Relaxed structures from a DFT study of Al substituting for Ni at the coincidence interface of NiAl(110) with O-terminated α-quartz SiO2(0001)

They can include metastable forms and reference structures, such as a clean host or a free molecule. Learned potentials proposed many of the starting structures, and made any amorphous part.

A periodic cell (Al93Ni91O96Si40), relaxed in r2SCAN with the first 54 atoms held:
320
Lattice="8.5906 0 0 0 20.2483 0 -0.2055 -1.1179 22.9978" pbc="T T T"
Al 0.323 1.729 0.011
Al 5.979 9.548 0.025
Al 0.394 13.598 -0.001
Ni 4.376 11.595 0.145
Ni 4.623 15.631 0.084
Ni 7.573 15.771 0.084
Al 6.074 5.73 0.183
Ni 1.766 19.882 0.2
Ni 4.412 19.917 0.238
Ni 7.407 20.069 0.189
Ni 7.306 3.6 0.286
Ni 2.131 4.267 0.263
Ni 1.568 7.398 0.301
Ni 7.726 11.599 0.334
Ni 4.506 3.777 0.377
Ni 7.671 7.635 0.387
Ni 3.167 9.546 0.438
Ni 1.755 11.624 0.533
O 2.204 10.683 20.132
Si 1.721 12.199 20.113
Si 6.151 -0.818 20.418
Si 1.805 7.101 20.401
Si 5.924 9.851 20.381
Si 6.051 14.707 20.443
Si 1.688 17.089 20.406
Si 5.831 4.633 20.533
Si 1.35 2.234 20.606
O 5.475 0.411 21.19
O 1.165 8.38 21.202
O 6.087 8.532 21.294
O 2.344 15.921 21.348
O 1.01 3.581 21.419
O 5.422 11.062 21.354
O 6.557 13.489 21.383
O 5.229 15.69 21.448
O 6.41 18.176 21.432
O 2.326 6.003 21.451
Al 2.36 9.73 21.535
O 0.728 17.831 21.503
O 6.87 3.853 21.569
O 1.46 12.817 21.64
O 1.416 0.973 21.668
O 4.889 5.296 21.715
Al -0.101 4.444 22.546
Al 3.287 5 22.596
Al 5.874 12.322 22.563
Al 5.809 16.915 22.613
Al 5.644 0.659 22.918
Al 0.334 8.46 22.94
Al 3.006 16.685 22.894
Al 0.069 16.781 22.876
Al 2.833 0.674 22.972
Al 2.891 12.56 22.989
Ni 1.487 14.754 22.977
Ni 4.7 13.733 1.832
Ni 4.664 17.79 1.832
Ni 7.374 17.813 1.77
Ni 7.428 13.737 1.919
Al 3.177 15.745 1.943
Ni 1.736 17.767 1.9
Ni 1.729 1.558 2.042
Ni 4.564 1.61 2.05
Ni 7.418 1.653 1.981
Al 0.365 3.659 2.019
Al 0.327 15.737 1.97
Al 6.06 15.761 1.98
Al 0.269 19.821 2.038
Ni 4.492 5.677 2.055
Ni 7.565 5.656 2.055
Al 3.201 7.742 2.055
Al 6.009 7.655 2.081
Ni 7.481 9.664 2.068
Al 6.05 11.713 2.07
Ni 1.756 13.71 2.1
Al 3.123 19.808 2.112
Al 6.004 19.86 2.054
Al 3.116 3.599 2.239
Al 6.006 3.669 2.188
Ni 1.771 5.708 2.174
Ni 4.723 9.714 2.194
Al 0.375 7.708 2.268
Ni 1.696 9.728 2.317
Al 0.285 11.721 2.321
Al 3.269 11.694 2.251
Al 0.27 17.777 3.918
Al 3.187 17.772 3.935
Al 0.292 1.606 4.034
Ni 1.751 15.753 3.957
Ni 4.625 15.777 3.989
Ni 7.46 15.759 4.007
Al 6.045 17.793 3.961
Ni 4.593 19.799 4.042
Al 3.147 1.586 4.098
Al 6.022 1.599 4.061
Ni 1.678 3.633 4.147
Ni 4.602 3.622 4.136
Ni 7.494 3.631 4.092
Al 6.03 5.649 4.08
Al 0.323 5.656 4.128
Ni 7.441 7.647 4.116
Ni 4.613 7.666 4.08
Al 0.3 13.756 4.117
Al 3.221 13.754 4.084
Al 6.038 13.757 4.053
Ni 1.694 19.818 4.058
Ni 7.465 19.836 4.061
Al 3.173 5.656 4.156
Ni 1.81 7.686 4.17
Al 0.291 9.71 4.222
Al 3.22 9.706 4.205
Al 6.071 9.699 4.17
Ni 1.778 11.723 4.243
Ni 4.67 11.728 4.213
Ni 7.427 11.754 4.226
Ni 1.726 17.797 5.877
Ni 7.478 1.565 6.038
Al 3.143 15.768 6.04
Ni 4.571 17.803 5.992
Ni 7.499 17.766 5.997
Al 6.034 19.805 6.04
Ni 1.694 1.613 6.101
Ni 4.6 1.619 6.091
Al 3.157 3.625 6.102
Al 6.08 3.623 6.148
Ni 4.643 5.626 6.144
Ni 7.468 5.695 6.099
Al 0.323 7.697 6.144
Al 6.029 7.677 6.146
Al 0.362 15.757 6.053
Al 6.036 15.771 6.057
Al 0.305 19.811 6.078
Al 3.136 19.841 6.063
Al 0.255 3.645 6.188
Ni 1.721 5.657 6.169
Al 3.213 7.67 6.155
Ni 1.755 9.725 6.222
Ni 4.643 9.707 6.229
Ni 7.47 9.706 6.195
Al 3.214 11.729 6.223
Ni 1.775 13.725 6.158
Ni 4.618 13.759 6.162
Ni 7.468 13.764 6.181
Al 0.302 11.736 6.253
Al 6.058 11.753 6.254
Al 3.091 17.842 7.943
Al 6.074 1.586 8.014
Ni 4.481 15.815 8.044
Ni 7.596 15.783 8.037
Al 0.371 17.797 7.973
Al 6.021 17.785 7.965
Ni 4.592 19.834 8.016
Al 0.257 1.627 8.068
Al 3.129 1.594 8.106
Ni 1.806 3.635 8.11
Ni 4.539 3.614 8.115
Al 6.106 5.612 8.12
Al 3.189 5.653 8.145
Ni 1.795 7.679 8.113
Ni 7.473 7.676 8.125
Ni 7.473 19.818 8.093
Ni 1.681 -0.371 8.193
Al 0.281 5.685 8.157
Ni 4.605 7.643 8.186
Al 0.305 9.703 8.212
Al 3.196 9.684 8.194
Al 6.081 9.707 8.189
Al 3.225 13.739 8.208
Al 0.373 13.751 8.172
Ni 1.804 11.739 8.274
Ni 4.636 11.712 8.272
Al 5.971 13.85 8.255
Ni 1.804 15.732 8.302
Ni 7.405 11.789 8.372
Ni 6.061 15.87 9.848
Ni 4.536 17.801 9.774
Ni 7.456 17.838 9.786
Ni 4.696 1.601 9.889
Al 0.19 3.596 9.901
Ni 7.379 1.572 9.973
Al 6.073 3.61 9.992
Ni 1.741 5.576 9.995
Ni 4.678 5.626 10.049
Ni 4.662 9.642 10.03
Ni 7.503 13.832 9.969
Ni 1.745 17.848 9.973
Ni 1.627 1.665 10.054
Ni 0.382 7.642 10.075
Ni 7.476 9.595 10.105
Ni 1.746 9.717 10.067
Ni 1.812 13.663 10.124
Al 3.265 -0.376 10.176
Ni 7.492 5.641 10.153
Al 6.084 7.678 10.164
Ni 5.962 19.726 10.162
Al 0.152 -0.419 10.35
Al 3.275 3.613 10.349
Al 0.314 11.756 10.335
Al 0.262 15.918 10.28
Al 3.113 7.625 10.411
Al 3.264 11.628 10.356
Al 3.309 15.845 10.39
Al 6.05 11.726 10.574
O 4.576 12.353 11.633
O 7.644 11.301 11.718
O 3.155 14.545 11.66
Al 6.014 17.588 11.693
Al 5.808 1.056 11.919
O 0.14 15.306 11.946
Al 1.395 2.771 12.22
Al 5.553 5.603 12.208
Al 0.998 8.07 12.222
Al 1.469 18.334 12.218
O 0.279 -0.562 12.339
O 3.127 3.405 12.267
O 7.316 5.614 12.323
O 2.826 7.912 12.311
O 4.537 17.193 12.576
O 7.341 1.527 12.679
Si 3.953 13.519 12.656
O 7.189 17.299 12.947
O 2.803 19.174 12.969
O 0.788 4.138 13.091
O 0.539 9.468 13.108
O 4.809 1.629 13.221
O 5.123 6.923 13.215
Si 8.183 10.742 13.195
Si 8.21 16.119 13.213
Si 8.352 0.551 13.399
Si 4.106 2.994 13.496
Si 8.389 5.297 13.459
O 5.137 14.287 13.472
Si 3.897 7.857 13.552
Si 4.017 18.321 13.572
O 2.97 12.735 13.717
O 1.009 17.114 13.657
O 1.061 1.601 13.774
O 5.188 4.261 13.768
O 0.665 6.718 13.803
O 0.419 11.988 13.834
O 5.285 19.303 13.883
O 4.449 9.322 13.972
O 6.87 10.373 14.04
O 7.604 15.083 14.312
O 7.706 -0.123 14.722
Si 1.782 12.173 14.695
O 3.156 2.883 14.806
O 7.568 4.904 14.806
O 3.066 7.235 14.801
Si 6.111 14.575 14.753
Si 5.734 9.65 14.903
O 3.384 17.594 14.902
Si 1.825 17.259 15.124
Si 6.21 -0.631 15.17
Si 1.848 2.034 15.207
Si 6.069 4.496 15.205
Si 1.544 6.99 15.227
O 2.063 10.75 15.438
O 6.223 13.175 15.545
O 6.252 8.271 15.594
O 5.513 15.71 15.746
O 1.566 15.83 15.739
O 2.181 0.623 15.85
O 0.994 8.319 15.94
O 1.535 13.23 15.888
O 5.478 0.531 16.006
O 6.025 3.11 16.001
O 5.318 10.697 16.047
O 6.287 18.277 16.03
O 1.166 18.427 16.012
O 1.477 5.652 16.116
O 5.475 5.712 16.061
O 0.996 2.994 16.181
Si 1.565 9.713 16.586
Si 5.963 7.133 16.703
Si 5.725 12.125 16.668
Si 1.563 14.582 16.744
Si 5.819 16.924 16.777
Si 1.692 -0.541 16.857
Si 5.668 1.824 16.929
Si 1.271 4.345 17.057
O 4.385 12.63 17.399
O 7.344 6.916 17.529
O 2.841 9.344 17.489
O 0.36 10.315 17.476
O 2.911 14.739 17.617
O 0.457 0.027 17.698
O 4.277 2.122 17.694
O 4.755 7.552 17.663
O 6.916 11.969 17.727
O 0.235 14.65 17.66
O 7.102 16.611 17.696
O 4.473 17.154 17.656
O 2.985 19.338 17.722
O -0.062 4.589 17.943
O 6.855 1.527 17.964
O 2.603 4.143 17.976
Si 3.854 13.728 18.445
Si 3.851 8.598 18.485
Si 8.043 11.154 18.526
Si 8.182 15.821 18.573
Si 3.897 18.341 18.603
Si 8.054 0.766 18.724
Si 7.97 5.942 18.657
Si 3.622 3.137 18.761
O 5.13 14.407 19.15
O 0.831 16.728 19.082
O 4.801 9.657 19.224
O 5.207 19.073 19.155
O 0.356 12.282 19.266
O 0.657 6.582 19.392
O 0.232 1.948 19.498
O 4.855 3.893 19.493
O 3.048 7.718 19.581
O 7.33 10.194 19.616
O 2.921 13.108 19.581
O 6.773 5.622 19.691
O 7.566 -0.358 19.762
O 2.975 17.896 19.846
O 2.788 2.328 19.872
O 7.442 15.317 19.899

A periodic cell (Al92Ni92O96Si40), relaxed in r2SCAN with the first 54 atoms held:
320
Lattice="8.5906 0 0 0 20.2483 0 -0.2055 -1.1179 22.9978" pbc="T T T"
Al 0.323 1.729 0.011
Al 5.979 9.548 0.025
Al 0.394 13.598 -0.001
Ni 4.376 11.595 0.145
Ni 4.623 15.631 0.084
Ni 7.573 15.771 0.084
Al 6.074 5.73 0.183
Ni 1.766 19.882 0.2
Ni 4.412 19.917 0.238
Ni 7.407 20.069 0.189
Ni 7.306 3.6 0.286
Ni 2.131 4.267 0.263
Ni 1.568 7.398 0.301
Ni 7.726 11.599 0.334
Ni 4.506 3.777 0.377
Ni 7.671 7.635 0.387
Ni 3.167 9.546 0.438
Ni 1.755 11.624 0.533
O 2.204 10.683 20.132
Si 1.721 12.199 20.113
Si 6.151 -0.818 20.418
Si 1.805 7.101 20.401
Si 5.924 9.851 20.381
Si 6.051 14.707 20.443
Si 1.688 17.089 20.406
Si 5.831 4.633 20.533
Si 1.35 2.234 20.606
O 5.475 0.411 21.19
O 1.165 8.38 21.202
O 6.087 8.532 21.294
O 2.344 15.921 21.348
O 1.01 3.581 21.419
O 5.422 11.062 21.354
O 6.557 13.489 21.383
O 5.229 15.69 21.448
O 6.41 18.176 21.432
O 2.326 6.003 21.451
Al 2.36 9.73 21.535
O 0.728 17.831 21.503
O 6.87 3.853 21.569
O 1.46 12.817 21.64
O 1.416 0.973 21.668
O 4.889 5.296 21.715
Al -0.101 4.444 22.546
Al 3.287 5 22.596
Al 5.874 12.322 22.563
Al 5.809 16.915 22.613
Al 5.644 0.659 22.918
Al 0.334 8.46 22.94
Al 3.006 16.685 22.894
Al 0.069 16.781 22.876
Al 2.833 0.674 22.972
Al 2.891 12.56 22.989
Ni 1.487 14.754 22.977
Ni 4.701 13.725 1.831
Ni 4.667 17.783 1.831
Ni 7.378 17.807 1.772
Ni 7.43 13.73 1.918
Al 3.179 15.736 1.943
Ni 1.74 17.759 1.898
Ni 7.424 1.648 1.987
Al 0.37 3.651 2.027
Al 0.331 15.727 1.968
Al 6.063 15.752 1.978
Al 0.273 19.814 2.038
Ni 1.732 1.55 2.051
Ni 4.569 1.602 2.059
Ni 7.567 5.646 2.058
Ni 4.501 5.67 2.065
Al 6.017 7.644 2.09
Al 3.208 7.733 2.056
Ni 7.485 9.656 2.071
Al 6.052 11.703 2.07
Ni 1.76 13.698 2.101
Al 3.129 19.801 2.115
Al 6.007 19.854 2.054
Al 3.123 3.588 2.245
Al 6.008 3.658 2.193
Ni 1.782 5.701 2.18
Ni 4.728 9.703 2.196
Al 0.377 7.693 2.271
Ni 1.698 9.714 2.317
Al 0.288 11.707 2.322
Al 3.272 11.679 2.251
Al 0.277 17.758 3.916
Al 3.195 17.756 3.933
Ni 1.757 15.737 3.955
Ni 7.466 15.736 4.003
Ni 4.632 15.758 3.986
Al 6.051 17.775 3.958
Ni 4.603 19.786 4.045
Al 0.301 1.585 4.053
Al 3.153 1.57 4.118
Al 6.038 1.58 4.072
Ni 7.502 3.611 4.098
Al 0.336 5.632 4.134
Al 6.04 5.628 4.096
Ni 4.618 7.643 4.089
Ni 7.453 7.621 4.128
Al 0.306 13.735 4.116
Al 3.226 13.733 4.083
Al 6.043 13.735 4.051
Ni 1.702 19.799 4.058
Ni 7.473 19.814 4.058
Ni 1.693 3.604 4.163
Ni 4.611 3.599 4.154
Al 3.18 5.631 4.173
Ni 1.816 7.664 4.175
Al 0.297 9.686 4.225
Al 3.227 9.682 4.207
Al 6.077 9.673 4.175
Ni 1.785 11.702 4.244
Ni 4.675 11.705 4.217
Ni 7.431 11.728 4.226
Ni 1.734 17.781 5.877
Al 0.371 15.729 6.048
Al 3.151 15.741 6.033
Ni 7.505 17.734 5.991
Ni 4.589 17.776 5.987
Al 6.055 19.777 6.044
Ni 7.497 1.54 6.075
Ni 4.632 1.592 6.107
Al 3.172 3.595 6.127
Ni 7.494 5.659 6.116
Al 6.045 15.739 6.054
Al 0.308 19.787 6.079
Al 3.151 19.816 6.055
Ni 1.687 1.584 6.158
Al 0.276 3.613 6.192
Al 6.104 3.591 6.168
Ni 1.722 5.624 6.197
Ni 4.651 5.59 6.164
Al 3.217 7.633 6.165
Al 6.044 7.64 6.157
Al 0.335 7.657 6.158
Ni 1.764 9.692 6.22
Ni 4.65 9.666 6.234
Ni 7.479 9.671 6.2
Al 3.221 11.695 6.226
Ni 1.783 13.697 6.159
Ni 4.625 13.726 6.159
Ni 7.477 13.73 6.177
Al 0.31 11.703 6.253
Al 6.065 11.717 6.256
Al 3.101 17.803 7.931
Ni 7.608 15.748 8.032
Ni 4.492 15.773 8.036
Al 6.037 17.748 7.965
Al 0.384 17.76 7.962
Ni 4.602 19.78 7.999
Al 6.101 1.526 8.057
Al 3.175 1.554 8.101
Ni 1.854 3.593 8.135
Ni 4.594 3.579 8.134
Al 6.12 5.589 8.127
Ni 1.787 7.625 8.121
Ni 7.508 7.618 8.14
Ni 7.503 19.785 8.108
Ni 1.695 -0.398 8.151
Al 0.236 1.673 8.161
Al 0.275 5.544 8.228
Al 3.198 5.614 8.172
Ni 4.61 7.608 8.19
Al 3.197 9.64 8.197
Al 0.317 9.663 8.208
Al 6.095 9.66 8.195
Al 0.38 13.711 8.169
Al 3.234 13.698 8.207
Al 5.979 13.81 8.249
Ni 1.813 11.699 8.275
Ni 4.646 11.668 8.276
Ni 1.81 15.69 8.291
Ni 7.412 11.745 8.371
Ni 6.076 15.835 9.842
Ni 4.534 17.75 9.763
Ni 7.482 17.801 9.78
Ni 4.717 1.571 9.902
Ni 0.185 3.543 9.903
Ni 1.699 1.573 10.009
Al 6.229 3.577 9.977
Ni 1.754 5.505 10.036
Ni 4.71 5.585 10.049
Ni 4.668 9.605 10.031
Ni 7.508 13.797 9.959
Ni 1.757 17.799 9.957
Ni 7.409 1.498 10.078
Ni 0.408 7.592 10.096
Ni 7.503 9.552 10.105
Ni 1.745 9.681 10.071
Ni 1.818 13.627 10.119
Ni 5.956 19.672 10.142
Al 3.288 -0.42 10.176
Ni 7.483 5.667 10.175
Al 6.086 7.652 10.175
Al 0.204 -0.471 10.326
Al 3.319 3.567 10.32
Al 0.319 11.726 10.337
Al 0.271 15.866 10.285
Al 3.115 7.576 10.421
Al 3.273 11.593 10.361
Al 3.318 15.794 10.37
Al 6.058 11.681 10.582
O 4.586 12.323 11.638
O 7.643 11.307 11.729
O 3.17 14.516 11.655
Al 6.023 17.546 11.676
Al 5.684 0.916 11.966
Al 1.241 3.003 12.013
O 0.177 15.298 11.969
O 3.065 3.413 12.196
Al 5.539 5.589 12.218
Al 1 8.078 12.238
Al 1.487 18.313 12.201
O 0.314 -0.57 12.306
O 7.305 5.615 12.323
O 2.824 7.9 12.316
O 7.265 1.423 12.577
O 4.578 17.164 12.613
Si 3.967 13.497 12.656
O 7.224 17.31 12.918
O 2.846 19.169 12.887
O 0.562 9.495 13.105
O 4.736 1.647 13.215
O 0.81 4.214 13.172
O 5.119 6.922 13.22
Si 8.185 10.752 13.205
Si 8.231 16.126 13.217
Si 8.348 0.553 13.339
Si 4.021 3.013 13.451
Si 8.359 5.342 13.487
O 5.152 14.268 13.47
Si 4.042 18.333 13.547
Si 3.892 7.855 13.56
O 0.975 1.651 13.717
O 5.134 4.266 13.743
O 2.976 12.725 13.719
O 1.031 17.13 13.658
O 0.624 6.77 13.826
O 5.301 19.354 13.823
O 0.412 12.001 13.85
O 4.444 9.321 13.979
O 6.877 10.357 14.045
O 7.606 15.107 14.322
O 7.712 -0.117 14.678
Si 1.783 12.185 14.701
O 3.081 2.927 14.763
O 7.506 4.938 14.808
O 3.049 7.24 14.806
Si 6.118 14.574 14.754
Si 5.733 9.645 14.91
O 3.394 17.664 14.896
Si 6.225 -0.623 15.134
Si 1.77 2.065 15.134
Si 1.843 17.29 15.126
Si 6.011 4.5 15.19
Si 1.527 7.008 15.242
O 2.063 10.766 15.451
O 6.245 13.174 15.545
O 6.239 8.262 15.599
O 1.611 15.853 15.734
O 2.134 0.655 15.79
O 5.503 15.698 15.752
O 1.543 13.254 15.884
O 5.493 0.519 15.997
O 5.99 3.107 15.973
O 0.99 8.337 15.961
O 5.326 10.701 16.05
O 6.279 18.26 15.956
O 1.169 18.444 16.016
O 1.448 5.665 16.121
O 5.419 5.708 16.063
O 0.946 3.008 16.156
Si 1.564 9.73 16.599
Si 5.942 7.119 16.703
Si 5.727 12.133 16.668
Si 1.565 14.606 16.741
Si 1.69 -0.498 16.831
Si 5.807 16.937 16.756
Si 5.663 1.822 16.914
Si 1.255 4.34 17.044
O 4.38 12.652 17.378
O 7.327 6.892 17.52
O 2.84 9.36 17.5
O 0.356 10.335 17.482
O 0.217 14.685 17.626
O 2.896 14.752 17.641
O 4.457 17.192 17.621
O 2.987 -0.858 17.702
O 0.458 0.052 17.688
O 4.279 2.112 17.693
O 4.745 7.554 17.669
O 6.903 11.98 17.744
O 7.082 16.647 17.699
O 6.856 1.544 17.949
O 2.597 4.128 17.949
O -0.061 4.582 17.957
Si 3.85 13.733 18.444
Si 3.849 8.605 18.489
Si 8.037 11.167 18.535
Si 8.167 15.842 18.561
Si 3.883 18.371 18.583
Si 8.048 0.777 18.716
Si 3.619 3.135 18.749
Si 7.968 5.938 18.657
O 0.82 16.731 19.087
O 4.804 9.662 19.223
O 5.125 14.408 19.152
O 5.198 19.077 19.159
O 0.355 12.294 19.27
O 0.655 6.59 19.387
O 0.222 1.951 19.507
O 4.849 3.9 19.489
O 3.049 7.726 19.589
O 7.333 10.199 19.623
O 2.928 13.097 19.58
O 7.558 -0.355 19.747
O 6.776 5.625 19.699
O 2.959 17.905 19.819
O 2.785 2.332 19.866
O 7.436 15.316 19.885

A periodic cell (Al93Ni91O96Si40), relaxed in r2SCAN with the first 54 atoms held:
320
Lattice="8.5906 0 0 0 20.2483 0 -0.2055 -1.1179 22.9978" pbc="T T T"
Al 0.323 1.729 0.011
Al 5.979 9.548 0.025
Al 0.394 13.598 -0.001
Ni 4.376 11.595 0.145
Ni 4.623 15.631 0.084
Ni 7.573 15.771 0.084
Al 6.074 5.73 0.183
Ni 1.766 19.882 0.2
Ni 4.412 19.917 0.238
Ni 7.407 20.069 0.189
Ni 7.306 3.6 0.286
Ni 2.131 4.267 0.263
Ni 1.568 7.398 0.301
Ni 7.726 11.599 0.334
Ni 4.506 3.777 0.377
Ni 7.671 7.635 0.387
Ni 3.167 9.546 0.438
Ni 1.755 11.624 0.533
O 2.204 10.683 20.132
Si 1.721 12.199 20.113
Si 6.151 -0.818 20.418
Si 1.805 7.101 20.401
Si 5.924 9.851 20.381
Si 6.051 14.707 20.443
Si 1.688 17.089 20.406
Si 5.831 4.633 20.533
Si 1.35 2.234 20.606
O 5.475 0.411 21.19
O 1.165 8.38 21.202
O 6.087 8.532 21.294
O 2.344 15.921 21.348
O 1.01 3.581 21.419
O 5.422 11.062 21.354
O 6.557 13.489 21.383
O 5.229 15.69 21.448
O 6.41 18.176 21.432
O 2.326 6.003 21.451
Al 2.36 9.73 21.535
O 0.728 17.831 21.503
O 6.87 3.853 21.569
O 1.46 12.817 21.64
O 1.416 0.973 21.668
O 4.889 5.296 21.715
Al -0.101 4.444 22.546
Al 3.287 5 22.596
Al 5.874 12.322 22.563
Al 5.809 16.915 22.613
Al 5.644 0.659 22.918
Al 0.334 8.46 22.94
Al 3.006 16.685 22.894
Al 0.069 16.781 22.876
Al 2.833 0.674 22.972
Al 2.891 12.56 22.989
Ni 1.487 14.754 22.977
Ni 4.699 13.733 1.825
Ni 4.663 17.789 1.835
Ni 7.372 17.812 1.768
Ni 7.426 13.735 1.919
Al 3.174 15.745 1.938
Ni 1.736 17.775 1.903
Ni 7.414 1.651 1.99
Al 0.36 3.659 2.023
Al 0.326 15.736 1.966
Al 6.059 15.759 1.977
Al 0.267 19.822 2.041
Ni 1.723 1.56 2.053
Ni 4.57 1.608 2.056
Ni 4.502 5.676 2.07
Ni 7.553 5.655 2.067
Al 3.199 7.735 2.055
Al 6.011 7.652 2.084
Ni 7.482 9.665 2.055
Al 6.046 11.71 2.067
Ni 1.756 13.712 2.101
Al 3.123 19.813 2.118
Al 6.003 19.859 2.059
Al 3.122 3.598 2.243
Al 6.003 3.665 2.198
Ni 1.766 5.697 2.189
Ni 4.723 9.708 2.191
Al 3.269 11.688 2.25
Al 0.372 7.699 2.266
Ni 1.692 9.72 2.312
Al 0.285 11.718 2.319
Al 0.267 17.769 3.904
Al 3.186 17.767 3.925
Al 0.258 1.594 4.045
Al 6.033 13.747 4.045
Ni 1.75 15.746 3.955
Ni 4.619 15.767 3.976
Ni 7.459 15.753 4.003
Al 6.037 17.783 3.969
Al 3.166 1.581 4.1
Al 6.03 1.591 4.084
Ni 1.681 3.627 4.148
Ni 7.489 3.623 4.106
Al 0.313 5.649 4.143
Al 6.039 5.639 4.109
Ni 7.444 7.65 4.109
Ni 4.612 7.656 4.079
Al 0.296 13.747 4.112
Al 3.22 13.742 4.079
Ni 1.686 19.814 4.072
Ni 4.597 19.791 4.058
Ni 7.455 19.802 4.062
Ni 4.6 3.62 4.162
Al 3.168 5.648 4.163
Ni 1.799 7.683 4.171
Al 0.289 9.7 4.217
Al 3.215 9.695 4.199
Al 6.07 9.688 4.16
Ni 1.777 11.716 4.242
Ni 4.665 11.711 4.217
Ni 7.423 11.745 4.217
Ni 1.722 17.751 5.854
Ni 1.679 1.601 6.007
Al 3.137 15.747 6.037
Al 6.034 15.762 6.037
Ni 4.529 17.792 5.989
Ni 7.526 17.763 5.976
Ni 4.63 1.6 6.11
Ni 7.45 1.564 6.124
Al 3.123 3.62 6.149
Ni 4.616 5.605 6.146
Ni 7.494 5.635 6.149
Al 6.037 7.645 6.129
Al 0.354 15.739 6.05
Al 0.321 19.8 6.114
Al 3.112 19.811 6.087
Al 6.022 19.804 6.072
Al 0.308 3.629 6.191
Al 6.066 3.593 6.184
Ni 1.718 5.677 6.173
Al 0.311 7.678 6.163
Al 3.204 7.665 6.154
Ni 1.751 9.709 6.223
Ni 4.639 9.68 6.216
Ni 7.466 9.689 6.179
Al 0.298 11.72 6.243
Al 3.211 11.713 6.22
Al 6.055 11.736 6.242
Ni 1.771 13.709 6.153
Ni 4.615 13.744 6.153
Ni 7.463 13.749 6.172
Al 6.026 17.777 7.89
Al 0.3 1.559 8.046
Al 3.119 1.571 7.957
Ni 4.494 15.799 8.019
Ni 7.579 15.772 8.027
Al 0.373 17.805 7.979
Al 3.064 17.825 7.984
Al 3.18 5.634 8.127
Al 6.085 5.604 8.102
Ni 1.8 7.681 8.136
Ni 4.622 7.659 8.148
Ni 7.437 7.666 8.127
Ni 4.528 19.797 8.063
Ni 7.471 19.784 8.1
Al 6.038 1.507 8.238
Ni 4.524 3.572 8.156
Ni 7.56 3.599 8.245
Al 0.282 5.684 8.237
Al 0.293 9.687 8.199
Al 3.196 9.68 8.195
Al 6.078 9.7 8.168
Al 0.367 13.733 8.154
Al 3.222 13.73 8.2
Al 5.969 13.821 8.227
Ni 1.726 3.615 8.31
Ni 1.8 11.726 8.263
Ni 4.634 11.703 8.264
Ni 7.408 11.768 8.347
Ni 1.78 15.715 8.272
Ni 1.74 -0.356 8.591
Ni 4.645 17.716 9.739
Ni 7.371 17.748 9.763
Ni 7.502 13.793 9.942
Ni 6.056 15.754 9.861
Ni 4.319 1.597 9.976
Ni 1.81 5.714 10.004
Ni 4.695 5.74 9.963
Ni 4.688 9.666 10.02
Ni 1.671 17.747 9.991
Ni 5.94 -0.465 10.131
Ni 7.724 1.728 10.09
Al 5.992 3.55 10.061
Ni 0.319 7.644 10.066
Ni 7.46 9.625 10.09
Ni 1.717 9.718 10.055
Ni 1.798 13.652 10.107
Al 1.79 1.589 10.243
Ni 7.354 5.621 10.152
Al 6.093 7.701 10.235
Al 3.262 11.625 10.349
Al 0.309 11.755 10.333
Al 0.239 15.841 10.335
Al 3.166 7.709 10.427
Al 3.287 15.832 10.369
Al -0.086 19.713 10.42
Al 3.3 3.844 10.531
Al 6.05 11.743 10.578
Al 3.43 19.581 10.557
Al 0.368 3.815 10.685
O 4.573 12.353 11.629
O 7.635 11.331 11.715
O 3.157 14.54 11.652
Al 5.985 17.432 11.68
Al 5.638 1.085 11.919
O 0.177 15.305 12.037
Al 0.948 8.064 12.213
Al 1.371 18.319 12.192
O 3.673 4.194 12.316
Al 5.282 5.413 12.301
O 7.082 5.625 12.338
O 2.775 7.979 12.297
O 0.297 -0.49 12.35
O 0.668 4.243 12.415
O 2.945 19.177 12.504
O 7.165 1.475 12.667
Si 3.953 13.519 12.652
O 4.59 17.134 12.713
O 7.21 17.333 12.912
O 4.529 1.746 13.089
O 0.488 9.465 13.099
Si 8.35 5.248 13.247
O 4.979 6.854 13.185
Si 8.162 10.76 13.191
Si 8.203 16.15 13.254
Si 8.289 0.634 13.408
Si 4.066 3.178 13.53
Si 3.833 7.861 13.549
O 5.141 14.283 13.473
Si 4.035 18.41 13.464
O 0.627 6.669 13.723
O 2.973 12.728 13.71
O 0.977 17.211 13.695
O 0.415 11.994 13.831
O 5.231 19.462 13.789
O 0.85 1.639 13.929
O 5.337 4.18 13.98
O 4.447 9.3 13.972
O 6.835 10.424 14.026
O 7.574 15.158 14.377
O 7.65 -0.164 14.681
O 2.984 3.04 14.713
O 7.803 4.669 14.673
Si 1.776 12.193 14.693
O 2.988 7.258 14.789
Si 6.082 14.597 14.773
O 3.259 17.937 14.807
Si 5.724 9.669 14.896
Si 6.151 -0.582 15.121
Si 1.762 2.082 15.181
Si 1.464 6.982 15.182
Si 1.792 17.382 15.153
Si 6.326 4.424 15.276
O 2.044 10.78 15.46
O 6.293 8.316 15.592
O 6.218 13.2 15.564
O 1.707 15.913 15.723
O 2.235 0.692 15.849
O 1.533 13.302 15.842
O 5.44 15.717 15.759
O 0.929 8.336 15.878
O 6.149 18.289 15.932
O 5.463 0.593 15.978
O 5.289 10.717 16.033
O 1.438 5.678 16.115
O 5.806 5.717 16.07
O 1.125 18.487 16.101
O 6.252 3.109 16.175
O 0.998 2.996 16.281
Si 1.542 9.695 16.568
Si 6.05 7.183 16.717
Si 5.714 12.134 16.67
Si 1.577 14.646 16.712
Si 5.759 16.959 16.756
Si 1.705 -0.44 16.869
Si 5.678 1.829 16.978
Si 1.249 4.382 17.078
O 4.375 12.642 17.402
O 2.822 9.291 17.459
O 0.356 10.298 17.485
O 4.252 2.208 17.637
O 7.386 7.079 17.633
O 4.755 7.526 17.604
O 2.885 14.743 17.646
O 0.208 14.754 17.564
O 4.409 17.194 17.627
O 0.467 0.129 17.707
O 6.911 11.958 17.719
O 7.058 16.693 17.68
O 2.979 -0.834 17.759
O -0.111 4.65 17.924
O 2.575 4.227 18.026
O 6.746 1.419 18.093
Si 3.856 8.565 18.453
Si 8.044 11.154 18.524
Si 3.843 13.733 18.454
Si 8.151 15.878 18.537
Si 3.876 18.378 18.605
Si 3.598 3.178 18.748
Si 7.955 5.989 18.68
Si 8.039 0.759 18.775
O 0.811 16.747 19.086
O 4.813 9.619 19.207
O 0.367 12.292 19.245
O 5.118 14.413 19.155
O 5.213 19.064 19.155
O 0.654 6.562 19.43
O 4.843 3.887 19.51
O 0.177 1.965 19.55
O 3.048 7.698 19.561
O 7.332 10.212 19.63
O 2.93 13.104 19.599
O 6.747 5.641 19.691
O 7.597 -0.403 19.796
O 2.766 2.322 19.833
O 2.967 17.907 19.848
O 7.425 15.316 19.852
